Relaxed crystal structures

MnO3Cl (Cmc21), relaxed in HSE06+D3:
{"group": "Cmc2_1", "cell": {"a": 7.062, "b": 10.074, "c": 4.98}, "sites": [["Mn", "4a", 0, 0.1746, 0], ["Cl", "4a", 0, 0.3722, 0.1221], ["O", "4a", 0, 0.1731, 0.6899], ["O", "8b", 0.1801, 0.1083, 0.1129]]}

Mn16O48BrCl15 (Pm), relaxed in HSE06+D3:
{"group": "Pm", "cell": {"a": 9.957, "b": 14.122, "c": 10.104, "beta": 90}, "sites": [["Br", "1a", 0.0634, 0, 0.3784], ["Mn", "1a", -0.0017, 0, 0.1675], ["O", "1a", 0.8431, 0, 0.1673], ["O", "2c", 0.0556, 0.0904, 0.1027], ["Mn", "1a", 0.4994, 0, 0.1744], ["Cl", "1a", 0.5609, 0, 0.3715], ["O", "1a", 0.3443, 0, 0.1732], ["O", "2c", 0.5557, 0.0901, 0.1083], ["Mn", "1b", 0, 0.5, 0.1751], ["Cl", "1b", 0.06, 0.5, 0.3725], ["O", "1b", 0.8449, 0.5, 0.1728], ["O", "2c", 0.0568, 0.4099, 0.1093], ["Mn", "1b", 0.5005, 0.5, 0.1743], ["Cl", "1b", 0.5614, 0.5, 0.3714], ["O", "1b", 0.3455, 0.5, 0.1726], ["O", "2c", 0.5571, 0.4099, 0.1082], ["Mn", "1a", 0.25, 0, 0.8253], ["Cl", "1a", 0.3151, 0, 0.6293], ["O", "1a", 0.0949, 0, 0.8238], ["O", "2c", 0.3052, 0.0901, 0.8924], ["Mn", "1a", 0.7487, 0, 0.8252], ["Cl", "1a", 0.8079, 0, 0.6275], ["O", "1a", 0.5936, 0, 0.8282], ["O", "2c", 0.8059, 0.0901, 0.8906], ["Mn", "1b", 0.2502, 0.5, 0.8255], ["Cl", "1b", 0.3105, 0.5, 0.6281], ["O", "1b", 0.0951, 0.5, 0.8275], ["O", "2c", 0.3069, 0.4099, 0.8914], ["Mn", "1b", 0.7499, 0.5, 0.8257], ["Cl", "1b", 0.8113, 0.5, 0.6287], ["O", "1b", 0.5948, 0.5, 0.8269], ["O", "2c", 0.8062, 0.4099, 0.8919], ["Mn", "2c", 0.0002, 0.2503, 0.6757], ["Cl", "2c", 0.0604, 0.2517, 0.8729], ["O", "2c", 0.8451, 0.2501, 0.6734], ["O", "2c", 0.0573, 0.1597, 0.6113], ["O", "2c", 0.0568, 0.3399, 0.6085], ["Mn", "2c", 0.5001, 0.2505, 0.6746], ["Cl", "2c", 0.561, 0.25, 0.8718], ["O", "2c", 0.3451, 0.2502, 0.6729], ["O", "2c", 0.557, 0.1607, 0.6081], ["O", "2c", 0.5563, 0.3408, 0.609], ["Mn", "2c", 0.2512, 0.251, 0.3252], ["Cl", "2c", 0.3115, 0.2505, 0.1279], ["O", "2c", 0.0961, 0.2495, 0.3272], ["O", "2c", 0.3094, 0.1617, 0.3921], ["O", "2c", 0.3061, 0.3418, 0.3904], ["Mn", "2c", 0.7499, 0.2503, 0.3256], ["Cl", "2c", 0.8112, 0.25, 0.1286], ["O", "2c", 0.5949, 0.2507, 0.3269], ["O", "2c", 0.8058, 0.1602, 0.392], ["O", "2c", 0.8068, 0.3403, 0.3917]]}

Mn16O48ICl15 (Pm), relaxed in HSE06+D3:
{"group": "Pm", "cell": {"a": 9.955, "b": 14.135, "c": 10.155, "beta": 90.04}, "sites": [["I", "1a", 0.0674, 0, 0.3856], ["Mn", "1a", -0.0045, 0, 0.1563], ["O", "1a", 0.8402, 0, 0.1596], ["O", "2c", 0.054, 0.0908, 0.0941], ["Mn", "1a", 0.4974, 0, 0.1744], ["Cl", "1a", 0.5596, 0, 0.3703], ["O", "1a", 0.3421, 0, 0.1737], ["O", "2c", 0.5533, 0.0901, 0.1084], ["Mn", "1b", 0.0001, 0.5, 0.1759], ["Cl", "1b", 0.0586, 0.5, 0.3728], ["O", "1b", 0.8451, 0.5, 0.1724], ["O", "2c", 0.0575, 0.41, 0.1109], ["Mn", "1b", 0.5019, 0.5, 0.1738], ["Cl", "1b", 0.5623, 0.5, 0.3702], ["O", "1b", 0.3468, 0.5, 0.1718], ["O", "2c", 0.5585, 0.41, 0.1082], ["Mn", "1a", 0.2499, 0, 0.8267], ["Cl", "1a", 0.3201, 0, 0.633], ["O", "1a", 0.0949, 0, 0.821], ["O", "2c", 0.3034, 0.09, 0.8945], ["Mn", "1a", 0.746, 0, 0.8252], ["Cl", "1a", 0.803, 0, 0.6278], ["O", "1a", 0.5909, 0, 0.8299], ["O", "2c", 0.8041, 0.0901, 0.8893], ["Mn", "1b", 0.2505, 0.5, 0.8253], ["Cl", "1b", 0.3094, 0.5, 0.6286], ["O", "1b", 0.0954, 0.5, 0.8282], ["O", "2c", 0.3076, 0.41, 0.8906], ["Mn", "1b", 0.7496, 0.5, 0.8263], ["Cl", "1b", 0.812, 0.5, 0.6305], ["O", "1b", 0.5945, 0.5, 0.8267], ["O", "2c", 0.8056, 0.41, 0.8924], ["Mn", "2c", 0.0004, 0.2503, 0.6773], ["Cl", "2c", 0.0592, 0.2549, 0.8739], ["O", "2c", 0.8454, 0.2496, 0.6738], ["O", "2c", 0.0588, 0.1588, 0.6171], ["O", "2c", 0.057, 0.3388, 0.608], ["Mn", "2c", 0.5001, 0.251, 0.6744], ["Cl", "2c", 0.5607, 0.25, 0.8707], ["O", "2c", 0.345, 0.2504, 0.6727], ["O", "2c", 0.5574, 0.1617, 0.6078], ["O", "2c", 0.5559, 0.3416, 0.6098], ["Mn", "2c", 0.2528, 0.2524, 0.3243], ["Cl", "2c", 0.3125, 0.2522, 0.1279], ["O", "2c", 0.0978, 0.2479, 0.3267], ["O", "2c", 0.3136, 0.1641, 0.3912], ["O", "2c", 0.3047, 0.344, 0.3892], ["Mn", "2c", 0.7498, 0.2505, 0.3264], ["Cl", "2c", 0.8111, 0.2497, 0.1305], ["O", "2c", 0.5947, 0.2514, 0.3274], ["O", "2c", 0.8051, 0.1604, 0.3931], ["O", "2c", 0.8072, 0.3403, 0.3919]]}

Mn16O48AtCl15 (Pm), relaxed in HSE06+D3:
{"group": "Pm", "cell": {"a": 9.95, "b": 14.114, "c": 10.17, "beta": 90.04}, "sites": [["At", "1a", 0.0699, 0, 0.3921], ["Mn", "1a", -0.0057, 0, 0.154], ["O", "1a", 0.839, 0, 0.1597], ["O", "2c", 0.0537, 0.0913, 0.0936], ["Mn", "1a", 0.496, 0, 0.1757], ["Cl", "1a", 0.5589, 0, 0.3713], ["O", "1a", 0.3405, 0, 0.1758], ["O", "2c", 0.5516, 0.0902, 0.1097], ["Mn", "1b", 0.0001, 0.5, 0.176], ["Cl", "1b", 0.0585, 0.5, 0.3726], ["O", "1b", 0.845, 0.5, 0.1724], ["O", "2c", 0.0574, 0.4099, 0.1111], ["Mn", "1b", 0.5023, 0.5, 0.1737], ["Cl", "1b", 0.5621, 0.5, 0.37], ["O", "1b", 0.3471, 0.5, 0.1712], ["O", "2c", 0.5591, 0.4099, 0.1083], ["Mn", "1a", 0.2498, 0, 0.8279], ["Cl", "1a", 0.3196, 0, 0.6339], ["O", "1a", 0.0947, 0, 0.8224], ["O", "2c", 0.3035, 0.0902, 0.8954], ["Mn", "1a", 0.7453, 0, 0.8255], ["Cl", "1a", 0.8028, 0, 0.6283], ["O", "1a", 0.5901, 0, 0.83], ["O", "2c", 0.8035, 0.0902, 0.8895], ["Mn", "1b", 0.2504, 0.5, 0.8247], ["Cl", "1b", 0.3088, 0.5, 0.6282], ["O", "1b", 0.0952, 0.5, 0.828], ["O", "2c", 0.3077, 0.4099, 0.8898], ["Mn", "1b", 0.7498, 0.5, 0.826], ["Cl", "1b", 0.8129, 0.5, 0.6307], ["O", "1b", 0.5946, 0.5, 0.8259], ["O", "2c", 0.8056, 0.4099, 0.8923], ["Mn", "2c", 0.0006, 0.2491, 0.6779], ["Cl", "2c", 0.0586, 0.2556, 0.8743], ["O", "2c", 0.8455, 0.2479, 0.6739], ["O", "2c", 0.0598, 0.1568, 0.6199], ["O", "2c", 0.0571, 0.3371, 0.6071], ["Mn", "2c", 0.5002, 0.2508, 0.6745], ["Cl", "2c", 0.5607, 0.2501, 0.8705], ["O", "2c", 0.345, 0.2501, 0.6726], ["O", "2c", 0.5575, 0.1612, 0.6082], ["O", "2c", 0.5561, 0.3414, 0.6097], ["Mn", "2c", 0.2534, 0.2519, 0.3232], ["Cl", "2c", 0.3133, 0.2531, 0.1273], ["O", "2c", 0.0982, 0.246, 0.3255], ["O", "2c", 0.3146, 0.1635, 0.3896], ["O", "2c", 0.3036, 0.3437, 0.3895], ["Mn", "2c", 0.7511, 0.25, 0.3267], ["Cl", "2c", 0.8119, 0.2494, 0.1309], ["O", "2c", 0.5959, 0.2503, 0.3279], ["O", "2c", 0.8072, 0.1599, 0.3933], ["O", "2c", 0.808, 0.3401, 0.3921]]}

Mn15IrO48Cl16 (Pm), relaxed in HSE06+D3:
{"group": "Pm", "cell": {"a": 9.994, "b": 14.172, "c": 10.077, "beta": 90.1}, "sites": [["Ir", "1a", -0.0025, 0, 0.1637], ["Cl", "1a", 0.0589, 0, 0.3745], ["O", "1a", 0.826, 0, 0.1796], ["O", "2c", 0.0693, 0.103, 0.1087], ["Mn", "1a", 0.4959, 0, 0.1763], ["Cl", "1a", 0.5559, 0, 0.3742], ["O", "1a", 0.3413, 0, 0.1743], ["O", "2c", 0.552, 0.0898, 0.11], ["Mn", "1b", -0.0001, 0.5, 0.1741], ["Cl", "1b", 0.0619, 0.5, 0.3715], ["O", "1b", 0.8453, 0.5, 0.1733], ["O", "2c", 0.0557, 0.4103, 0.1077], ["Mn", "1b", 0.501, 0.5, 0.1749], ["Cl", "1b", 0.5617, 0.5, 0.3727], ["O", "1b", 0.3465, 0.5, 0.1731], ["O", "2c", 0.5573, 0.4103, 0.1086], ["Mn", "1a", 0.2506, 0, 0.824], ["Cl", "1a", 0.3068, 0, 0.6252], ["O", "1a", 0.096, 0, 0.8296], ["O", "2c", 0.3085, 0.0897, 0.8891], ["Mn", "1a", 0.7495, 0, 0.8244], ["Cl", "1a", 0.811, 0, 0.6272], ["O", "1a", 0.595, 0, 0.8252], ["O", "2c", 0.8057, 0.0897, 0.8912], ["Mn", "1b", 0.2502, 0.5, 0.8252], ["Cl", "1b", 0.3111, 0.5, 0.6277], ["O", "1b", 0.0956, 0.5, 0.8264], ["O", "2c", 0.3065, 0.4102, 0.8915], ["Mn", "1b", 0.75, 0.5, 0.825], ["Cl", "1b", 0.8107, 0.5, 0.6275], ["O", "1b", 0.5955, 0.5, 0.8265], ["O", "2c", 0.8064, 0.4102, 0.8912], ["Mn", "2c", -0.0003, 0.2505, 0.674], ["Cl", "2c", 0.0613, 0.2508, 0.8714], ["O", "2c", 0.8452, 0.2503, 0.6728], ["O", "2c", 0.056, 0.1607, 0.6079], ["O", "2c", 0.0556, 0.3402, 0.6075], ["Mn", "2c", 0.4995, 0.2499, 0.6755], ["Cl", "2c", 0.561, 0.25, 0.873], ["O", "2c", 0.345, 0.2502, 0.6741], ["O", "2c", 0.5554, 0.16, 0.6094], ["O", "2c", 0.556, 0.3395, 0.6092], ["Mn", "2c", 0.2513, 0.2526, 0.3259], ["Cl", "2c", 0.3151, 0.2548, 0.1294], ["O", "2c", 0.0968, 0.254, 0.3257], ["O", "2c", 0.3054, 0.1617, 0.3909], ["O", "2c", 0.3083, 0.3411, 0.395], ["Mn", "2c", 0.7489, 0.2513, 0.3261], ["Cl", "2c", 0.807, 0.2524, 0.1278], ["O", "2c", 0.5945, 0.251, 0.3295], ["O", "2c", 0.8065, 0.1614, 0.391], ["O", "2c", 0.8058, 0.3409, 0.3923]]}

AgMn16O48Cl15 (Pm), relaxed in HSE06+D3:
{"group": "Pm", "cell": {"a": 9.96, "b": 14.024, "c": 9.942, "beta": 90.02}, "sites": [["Ag", "1a", 0.1127, 0, 0.4254], ["Mn", "1a", -0.0003, 0, 0.1838], ["O", "1a", 0.845, 0, 0.2082], ["O", "2c", 0.0697, 0.0955, 0.1434], ["Mn", "1a", 0.5081, 0, 0.1764], ["Cl", "1a", 0.5578, 0, 0.3798], ["O", "1a", 0.3534, 0, 0.1682], ["O", "2c", 0.5666, 0.0908, 0.1112], ["Mn", "1b", 0.0016, 0.5, 0.1705], ["Cl", "1b", 0.0711, 0.5, 0.3683], ["O", "1b", 0.8467, 0.5, 0.175], ["O", "2c", 0.0554, 0.4094, 0.101], ["Mn", "1b", 0.4993, 0.5, 0.1757], ["Cl", "1b", 0.5581, 0.5, 0.3764], ["O", "1b", 0.3443, 0.5, 0.1726], ["O", "2c", 0.5565, 0.4093, 0.1092], ["Mn", "1a", 0.2472, 0, 0.8302], ["Cl", "1a", 0.3059, 0, 0.626], ["O", "1a", 0.0924, 0, 0.8331], ["O", "2c", 0.3057, 0.0907, 0.8946], ["Mn", "1a", 0.7504, 0, 0.8275], ["Cl", "1a", 0.8075, 0, 0.6252], ["O", "1a", 0.5952, 0, 0.8309], ["O", "2c", 0.8081, 0.0906, 0.8933], ["Mn", "1b", 0.2475, 0.5, 0.8218], ["Cl", "1b", 0.3108, 0.5, 0.6223], ["O", "1b", 0.0925, 0.5, 0.8214], ["O", "2c", 0.3033, 0.4093, 0.8894], ["Mn", "1b", 0.752, 0.5, 0.8233], ["Cl", "1b", 0.8147, 0.5, 0.6236], ["O", "1b", 0.5969, 0.5, 0.8239], ["O", "2c", 0.8081, 0.4093, 0.8906], ["Mn", "2c", 0, 0.243, 0.6706], ["Cl", "2c", 0.0612, 0.2408, 0.8702], ["O", "2c", 0.8453, 0.2454, 0.6706], ["O", "2c", 0.0533, 0.1517, 0.6001], ["O", "2c", 0.0579, 0.3335, 0.6049], ["Mn", "2c", 0.4989, 0.2479, 0.6773], ["Cl", "2c", 0.5617, 0.2493, 0.8769], ["O", "2c", 0.3438, 0.247, 0.6767], ["O", "2c", 0.5559, 0.1571, 0.6111], ["O", "2c", 0.5545, 0.3385, 0.6093], ["Mn", "2c", 0.2424, 0.2455, 0.322], ["Cl", "2c", 0.3148, 0.2498, 0.1265], ["O", "2c", 0.0903, 0.2654, 0.3182], ["O", "2c", 0.2715, 0.1454, 0.3828], ["O", "2c", 0.3154, 0.3244, 0.4015], ["Mn", "2c", 0.7524, 0.249, 0.3268], ["Cl", "2c", 0.8105, 0.2495, 0.1262], ["O", "2c", 0.5975, 0.2443, 0.331], ["O", "2c", 0.8155, 0.1608, 0.3947], ["O", "2c", 0.8047, 0.3419, 0.3917]]}
